Relaxed structures: I41/amd NbBO4(110) on C2/m Al2O3(100)

2 cells of NbBO4(110) on 3 of Al2O3(100), with [001] along [001]; the film is strained by +2.3% and −0.9% in the plane and −0.5% along its normal. The learned potential PET-MAD placed the film on the substrate, for up to three pairs of terminations. DFT then relaxed up to 6 Å on each side of the interface, with the rest of the substrate held and the rest of the film rigid, and the same atoms of each slab alone.

The interface (48 Al, 16 B, 16 Nb and 136 O atoms), relaxed in r2SCAN+rVV10:
216
Lattice="0 5.6097 0 -8.7086 0 0 0 0 53.76" pbc="T T F"
O -7.257 1.139 7.044
O -4.354 1.139 7.044
O -1.451 1.139 7.044
O -7.258 4.311 7.069
O -4.355 4.311 7.069
O -1.452 4.311 7.069
Al -5.805 5.534 7.303
Al -2.902 5.534 7.303
Al 0 5.534 7.303
Al -7.256 2.719 7.882
Al -4.354 2.719 7.882
Al -1.451 2.719 7.882
O -5.805 2.703 8.897
O -2.902 2.703 8.897
O 0.001 2.703 8.897
O -5.805 5.559 9.121
O -2.902 5.559 9.121
O 0.001 5.559 9.121
Al -7.256 5.522 10.088
Al -4.354 5.522 10.088
Al -1.451 5.522 10.088
Al -5.805 2.798 10.779
Al -2.902 2.798 10.779
Al 0.001 2.798 10.779
O -7.256 3.965 10.872
O -4.354 3.965 10.872
O -1.451 3.965 10.872
O -7.256 1.454 10.977
O -4.353 1.454 10.977
O -1.451 1.454 10.977
O -5.806 2.636 12.725
O -2.903 2.636 12.725
O 0 2.636 12.725
O -5.806 0.106 12.853
O -2.903 0.106 12.853
O 0 0.106 12.853
Al -7.257 1.284 12.895
Al -4.354 1.284 12.895
Al -1.451 1.284 12.895
Al -5.806 4.162 13.663
Al -2.903 4.162 13.663
Al 0 4.162 13.663
O -7.257 4.113 14.645
O -4.354 4.113 14.645
O -1.451 4.113 14.645
O -7.257 1.406 14.754
O -4.354 1.406 14.754
O -1.451 1.406 14.754
Al -5.806 1.357 15.736
Al -2.903 1.357 15.736
Al 0 1.357 15.736
Al -7.257 4.235 16.504
Al -4.354 4.235 16.504
Al -1.451 4.235 16.504
O -5.806 5.413 16.546
O -2.903 5.413 16.546
O 0 5.413 16.546
O -5.806 2.883 16.674
O -2.903 2.883 16.674
O 0 2.883 16.674
O -7.257 4.061 18.427
O -4.354 4.061 18.427
O -1.451 4.061 18.427
O -7.257 1.531 18.555
O -4.354 1.531 18.555
O -1.451 1.531 18.555
Al -5.806 2.709 18.597
Al -2.903 2.709 18.597
Al 0 2.709 18.597
Al -7.257 5.587 19.365
Al -4.354 5.587 19.365
Al -1.451 5.587 19.365
O -5.806 5.538 20.347
O -2.903 5.538 20.347
O 0 5.538 20.347
O -5.806 2.831 20.456
O -2.903 2.831 20.456
O 0 2.831 20.456
Al -7.257 2.782 21.437
Al -4.354 2.782 21.437
Al -1.451 2.782 21.437
Al -5.806 0.05 22.205
Al -2.903 0.05 22.205
Al 0 0.05 22.205
O -7.257 1.228 22.247
O -4.354 1.228 22.247
O -1.451 1.228 22.247
O -7.257 4.308 22.375
O -4.354 4.308 22.375
O -1.451 4.308 22.375
O -5.81 5.49 24.126
O -2.895 5.474 24.125
O -0.005 5.49 24.14
O -5.813 2.977 24.231
O -2.901 2.962 24.237
O -8.701 2.976 24.267
Al -4.354 4.135 24.318
Al -1.458 4.134 24.311
Al -7.249 4.151 24.312
Al -5.834 1.428 25.02
Al -2.876 1.399 25.02
Al -8.707 1.416 25.06
O -4.356 1.374 25.932
O -7.261 1.354 26.031
O -1.447 1.406 26.03
O -4.355 4.233 26.205
O -1.484 4.227 26.189
O -7.221 4.252 26.191
Al -8.707 4.217 27.126
Al -5.793 4.208 27.229
Al -2.914 4.231 27.225
Al -4.352 1.411 27.717
O -2.951 0.267 27.817
O -5.761 2.55 27.787
Al -1.412 1.325 27.902
Al -7.296 1.486 27.902
O -8.639 0.127 28.016
O -0.067 2.683 27.988
O -2.932 2.684 28.222
O -5.779 0.136 28.253
O -1.51 1.15 29.787
O -7.191 1.678 29.785
O -5.843 3.846 29.845
O -2.844 4.576 29.853
B -2.17 0.059 30.538
B -6.522 2.761 30.532
Nb -2.214 2.902 30.596
Nb -6.475 5.527 30.581
O -3.026 0.993 31.335
O -5.665 1.825 31.329
O -7.398 3.752 31.316
O -1.291 4.684 31.322
O -7.901 0.411 31.953
O -0.788 2.412 31.956
O -3.562 3.241 31.98
O -5.131 5.188 31.975
B -8.697 1.41 32.721
Nb -4.348 1.41 32.764
Nb -8.697 4.218 32.76
B -4.348 4.216 32.766
O -0.779 0.448 33.52
O -7.908 2.375 33.518
O -5.13 3.246 33.534
O -3.566 5.184 33.534
O -5.738 0.977 34.156
O -2.953 1.844 34.155
O -1.39 3.787 34.156
O -7.3 4.646 34.155
B -6.523 0.009 34.937
Nb -2.169 0.008 34.937
Nb -6.523 2.813 34.937
B -2.168 2.813 34.937
O -7.288 0.991 35.727
O -1.408 1.831 35.731
O -2.933 3.796 35.727
O -5.762 4.636 35.731
O -3.586 0.43 36.328
O -5.111 2.393 36.332
O -7.94 3.235 36.328
O -0.757 5.198 36.332
Nb -8.7 1.411 37.122
B -4.347 1.411 37.122
B -8.701 4.216 37.122
Nb -4.346 4.216 37.122
O -5.124 0.432 37.909
O -3.569 2.389 37.911
O -0.769 3.237 37.909
O -7.923 5.194 37.911
O -1.391 0.988 38.521
O -7.3 1.835 38.52
O -5.745 3.792 38.521
O -2.945 4.639 38.52
Nb -6.523 0.008 39.309
B -2.168 0.009 39.308
B -6.523 2.813 39.308
Nb -2.169 2.813 39.309
O -2.933 0.991 40.099
O -5.762 1.831 40.103
O -7.288 3.796 40.099
O -1.408 4.636 40.103
O -7.94 0.43 40.699
O -0.757 2.393 40.704
O -3.586 3.235 40.699
O -5.111 5.198 40.704
B -8.701 1.411 41.494
Nb -4.346 1.411 41.494
Nb -8.7 4.216 41.494
B -4.347 4.216 41.494
O -0.77 0.437 42.277
O -7.921 2.384 42.279
O -5.125 3.242 42.277
O -3.567 5.189 42.279
O -5.748 0.979 42.884
O -2.944 1.846 42.885
O -1.394 3.784 42.884
O -7.299 4.651 42.885
B -6.523 0.01 43.651
Nb -2.169 0.01 43.681
Nb -6.523 2.815 43.681
B -2.168 2.815 43.651
O -7.328 0.979 44.444
O -1.361 1.845 44.442
O -2.974 3.784 44.444
O -5.715 4.65 44.442
O -3.453 0.512 45.127
O -5.237 2.314 45.123
O -7.808 3.317 45.127
O -0.883 5.119 45.123
Nb -8.699 1.411 45.792
Nb -4.345 4.216 45.792
B -4.349 1.412 46.005
B -8.703 4.217 46.005
O -4.882 0.222 46.746
O -0.527 3.026 46.746
O -3.816 2.6 46.752
O -8.171 5.405 46.752

The strained slab of I41/amd NbBO4(110) alone (16 B, 16 Nb and 64 O atoms), relaxed in r2SCAN+rVV10:
96
Lattice="0 5.6097 0 -8.7086 0 0 0 0 30.72" pbc="T T F"
O -7.17 0.662 6.54
O -1.613 1.214 7.148
O -2.683 4.446 7.126
O -5.722 3.902 7.266
B -2.159 0.019 7.862
Nb -6.577 5.585 7.975
Nb -2.172 2.826 8.082
B -6.268 3.073 8.174
O -5.781 1.841 8.606
O -3.068 0.926 8.738
O -7.374 3.726 8.757
O -1.286 4.713 8.767
O -7.937 0.457 9.406
O -0.801 2.412 9.44
O -3.591 3.218 9.4
O -5.105 5.215 9.484
B -8.697 1.414 10.204
Nb -4.34 1.378 10.194
B -4.35 4.233 10.216
Nb -0.007 4.242 10.211
O -0.771 0.452 11.002
O -7.918 2.39 10.982
O -5.141 3.227 10.959
O -3.535 5.168 11.009
O -5.738 0.985 11.608
O -2.953 1.835 11.589
O -1.381 3.789 11.606
O -7.303 4.653 11.597
B -6.524 0.01 12.387
Nb -2.17 0.009 12.388
Nb -6.524 2.814 12.388
B -2.17 2.815 12.387
O -7.289 0.992 13.178
O -1.409 1.833 13.182
O -2.934 3.797 13.178
O -5.763 4.637 13.182
O -3.587 0.431 13.778
O -5.112 2.395 13.783
O -7.941 3.236 13.778
O -0.758 5.199 13.783
Nb -8.701 1.413 14.573
B -4.348 1.413 14.573
B -8.702 4.218 14.573
Nb -4.347 4.218 14.573
O -5.125 0.433 15.36
O -3.57 2.391 15.362
O -0.77 3.238 15.36
O -7.924 5.196 15.362
O -1.392 0.989 15.971
O -7.301 1.836 15.971
O -5.747 3.794 15.971
O -2.946 4.641 15.971
Nb -6.524 0.009 16.759
B -2.17 0.01 16.759
B -6.524 2.815 16.759
Nb -2.17 2.814 16.759
O -2.934 0.992 17.549
O -7.289 3.797 17.549
O -5.763 1.833 17.553
O -1.409 4.637 17.553
O -7.941 0.431 18.15
O -3.587 3.236 18.15
O -0.758 2.395 18.154
O -5.112 5.199 18.154
B -8.702 1.413 18.944
Nb -4.347 1.413 18.944
Nb -8.701 4.218 18.944
B -4.348 4.218 18.944
O -0.771 0.438 19.728
O -7.922 2.386 19.73
O -5.126 3.243 19.728
O -3.568 5.191 19.73
O -5.749 0.98 20.335
O -2.946 1.848 20.335
O -1.395 3.785 20.335
O -7.3 4.653 20.335
B -6.524 0.011 21.102
Nb -2.17 0.011 21.131
Nb -6.524 2.816 21.131
B -2.169 2.816 21.102
O -7.33 0.981 21.894
O -1.362 1.847 21.892
O -2.975 3.785 21.894
O -5.716 4.651 21.892
O -3.455 0.513 22.577
O -5.238 2.316 22.573
O -7.809 3.318 22.577
O -0.884 5.12 22.573
Nb -8.7 1.412 23.242
Nb -4.346 4.217 23.242
B -4.35 1.413 23.456
B -8.704 4.218 23.456
O -4.883 0.223 24.196
O -3.817 2.601 24.202
O -0.528 3.028 24.196
O -8.172 5.406 24.202
